Relaxed surfaces of La2Rh2Ga (C2/c)

Miller indices refer to the conventional cell with roughly a = 10.1 Å, b = 5.8 Å, c = 7.8 Å, beta = 104.8°. A slab's termination, or an adsorbate's site, needn't be the most stable one. Unless it was free, the lattice is the bulk crystal's, which may come from another functional.

A (11-1) slab with N added as an adsorbate (4 Ga, 8 La, 1 N and 8 Rh atoms), relaxed in r2SCAN with the first 10 atoms held:
21
Lattice="5.8338 0 0 1.2001 8.5681 0 0 0 23.4389" pbc="T T F"
La 1.999 3.663 6.806
Ga 2.019 6.88 6.769
La 4.944 7.989 7.367
Rh 0.776 0.726 7.463
Rh 3.64 5.491 8.165
Rh 6.447 5.358 8.257
La 5.064 2.533 8.827
Rh 2.503 1.602 9.318
Ga 2.245 4.174 9.921
La 2.23 7.591 9.9
Ga 3.918 0.363 11.029
La 5.148 5.476 11.097
Rh 3.79 2.881 11.508
La 1.049 2.097 12.242
Rh 6.784 7.845 12.594
Rh 3.637 7.72 12.701
N 2.994 2.868 13.556
Rh 5.009 3.979 13.564
La 2.349 5.117 13.814
Ga 5.333 6.376 14.085
La 3.938 0.986 14.315

A (11-1) slab with N added as an adsorbate (4 Ga, 8 La, 1 N and 8 Rh atoms), relaxed in r2SCAN with the first 10 atoms held:
21
Lattice="5.8338 0 0 1.2001 8.5681 0 0 0 23.4389" pbc="T T F"
La 1.999 3.663 6.806
Ga 2.019 6.88 6.769
La 4.944 7.989 7.367
Rh 0.776 0.726 7.463
Rh 3.64 5.491 8.165
Rh 6.447 5.358 8.257
La 5.064 2.533 8.827
Rh 2.503 1.602 9.318
Ga 2.245 4.174 9.921
La 2.23 7.591 9.9
Ga 3.903 0.384 11.056
La 5.174 5.598 11.086
Rh 3.949 2.922 11.42
La 1.08 1.916 12.18
Rh 6.807 7.769 12.505
Rh 3.627 7.718 12.684
Rh 5.147 4.192 13.475
La 2.43 4.826 13.816
N 2.115 2.582 14.122
Ga 5.324 6.557 14.101
La 3.872 1.324 14.286

A (11-1) slab (4 Ga, 8 La and 8 Rh atoms), relaxed in r2SCAN with the first 10 atoms held:
20
Lattice="5.8338 0 0 1.2001 8.5681 0 0 0 23.4389" pbc="T T F"
La 1.999 3.663 6.806
Ga 2.019 6.88 6.769
La 4.944 7.989 7.367
Rh 0.776 0.726 7.463
Rh 3.64 5.491 8.165
Rh 6.447 5.358 8.257
La 5.064 2.533 8.827
Rh 2.503 1.602 9.318
Ga 2.245 4.174 9.921
La 2.23 7.591 9.9
Ga 3.924 0.332 11.022
La 5.147 5.489 11.042
Rh 3.667 2.913 11.63
La 1.12 1.966 12.112
Rh 6.754 7.713 12.689
Rh 3.729 7.585 12.78
Rh 5.412 3.777 13.469
La 2.425 5.073 13.561
La 4.181 0.84 14.141
Ga 5.35 6.188 14.172
